Relaxed crystal structures

Mo6Co6C (Fd-3m), relaxed in r2SCAN:
{"group": "Fd-3m", "origin": 2, "cell": {"a": 10.887}, "sites": [["Mo", "48f", 0.429, 0.125, 0.125], ["Co", "16c", 0, 0, 0], ["Co", "32e", 0.2052, 0.2052, 0.2052], ["C", "8b", 0.375, 0.375, 0.375]]}

WMoC2 (P-6m2), relaxed in r2SCAN:
{"group": "P-6m2", "cell": {"a": 2.912, "c": 5.653}, "sites": [["Mo", "1a", 0, 0, 0], ["W", "1b", 0, 0, 0.5], ["C", "2h", "1/3", "2/3", 0.2501]]}

Ta3MoC4 (Pm-3m), relaxed in r2SCAN:
{"group": "Pm-3m", "cell": {"a": 4.439}, "sites": [["Mo", "1a", 0, 0, 0], ["Ta", "3c", 0, 0.5, 0.5], ["C", "1b", 0.5, 0.5, 0.5], ["C", "3d", 0.5, 0, 0]]}

V3MoC4 (Pm-3m), relaxed in r2SCAN:
{"group": "Pm-3m", "cell": {"a": 4.208}, "sites": [["Mo", "1a", 0, 0, 0], ["V", "3c", 0, 0.5, 0.5], ["C", "1b", 0.5, 0.5, 0.5], ["C", "3d", 0.5, 0, 0]]}

W5MoC6 (P-62m), relaxed in r2SCAN:
{"group": "P-62m", "cell": {"a": 5.044, "c": 5.666}, "sites": [["Mo", "1a", 0, 0, 0], ["W", "2c", "1/3", "2/3", 0], ["W", "1b", 0, 0, 0.5], ["W", "2d", "1/3", "2/3", 0.5], ["C", "6i", 0.3344, 0, 0.25]]}

W6Co6C (Fd-3m), relaxed in r2SCAN:
{"group": "Fd-3m", "origin": 2, "cell": {"a": 10.887}, "sites": [["W", "48f", 0.4278, 0.125, 0.125], ["Co", "16c", 0, 0, 0], ["Co", "32e", 0.2051, 0.2051, 0.2051], ["C", "8b", 0.375, 0.375, 0.375]]}

W5CoC6 (P-62m), relaxed in r2SCAN:
{"group": "P-62m", "cell": {"a": 5.021, "c": 5.584}, "sites": [["Co", "1a", 0, 0, 0], ["W", "2c", "1/3", "2/3", 0], ["W", "1b", 0, 0, 0.5], ["W", "2d", "1/3", "2/3", 0.5], ["C", "6i", 0.3378, 0, 0.2496]]}

W5CoC6 (P-62m), no spin, relaxed in r2SCAN:
{"group": "P-62m", "cell": {"a": 5.009, "c": 5.583}, "sites": [["Co", "1a", 0, 0, 0], ["W", "2c", "1/3", "2/3", 0], ["W", "1b", 0, 0, 0.5], ["W", "2d", "1/3", "2/3", 0.5], ["C", "6i", 0.3347, 0, 0.2481]]}

W11Mo2C13 (P-6m2), relaxed in r2SCAN:
{"group": "P-6m2", "cell": {"a": 2.912, "c": 36.829}, "sites": [["W", "1a", 0, 0, 0], ["W", "2g", 0, 0, 0.077], ["W", "2g", 0, 0, 0.154], ["Mo", "2g", 0, 0, 0.2307], ["W", "2g", 0, 0, 0.3075], ["W", "2g", 0, 0, 0.3845], ["W", "2g", 0, 0, 0.4615], ["C", "2h", "1/3", "2/3", 0.0385], ["C", "2h", "1/3", "2/3", 0.1155], ["C", "2h", "1/3", "2/3", 0.1924], ["C", "2h", "1/3", "2/3", 0.2691], ["C", "2h", "1/3", "2/3", 0.346], ["C", "2h", "1/3", "2/3", 0.423], ["C", "1d", "1/3", "2/3", 0.5]]}
